Relaxed crystal structures

SrRhSn4 (Cmcm), relaxed in r2SCAN+rVV10:
{"group": "Cmcm", "cell": {"a": 4.528, "b": 17.707, "c": 7.361}, "sites": [["Sr", "4c", 0, 0.38, 0.25], ["Rh", "4c", 0, 0.7128, 0.25], ["Sn", "4a", 0, 0, 0], ["Sn", "4c", 0, 0.5664, 0.25], ["Sn", "8f", 0, 0.1899, 0.0404]]}

BaRhSn4 (Cmcm), relaxed in r2SCAN+rVV10:
{"group": "Cmcm", "cell": {"a": 4.614, "b": 18.084, "c": 7.359}, "sites": [["Ba", "4c", 0, 0.3842, 0.25], ["Rh", "4c", 0, 0.7142, 0.25], ["Sn", "4a", 0, 0, 0], ["Sn", "4c", 0, 0.571, 0.25], ["Sn", "8f", 0, 0.1921, 0.0438]]}

MgRhSn4 (I4/mcm), relaxed in r2SCAN+rVV10:
{"group": "I4/mcm", "cell": {"a": 6.739, "c": 11.639}, "sites": [["Mg", "4c", 0, 0, 0], ["Rh", "4a", 0, 0, 0.25], ["Sn", "16l", 0.1561, 0.6561, 0.1401]]}

NaSn2S3 (Immm), relaxed in r2SCAN+rVV10:
{"group": "Immm", "cell": {"a": 3.977, "b": 5.539, "c": 12.077}, "sites": [["Na", "2a", 0, 0, 0], ["Sn", "4i", 0, 0, 0.3363], ["S", "2d", 0.5, 0, 0.5], ["S", "4j", 0.5, 0, 0.1748]]}

CoAuSn2 (P-3m1), relaxed in r2SCAN+rVV10:
{"group": "P-3m1", "cell": {"a": 4.07, "c": 5.319}, "sites": [["Co", "1a", 0, 0, 0], ["Au", "1b", 0, 0, 0.5], ["Sn", "2d", "1/3", "2/3", 0.2072]]}

CoAuSn2 (P-3m1), relaxed in PBEsol:
{"group": "P-3m1", "cell": {"a": 4.07, "c": 5.283}, "sites": [["Co", "1a", 0, 0, 0], ["Au", "1b", 0, 0, 0.5], ["Sn", "2d", "1/3", "2/3", 0.207]]}

SrRhSn4 (I4/mcm), relaxed in r2SCAN+rVV10:
{"group": "I4/mcm", "cell": {"a": 6.645, "c": 14.301}, "sites": [["Sr", "4c", 0, 0, 0], ["Rh", "4a", 0, 0, 0.25], ["Sn", "16l", 0.1615, 0.6615, 0.1625]]}
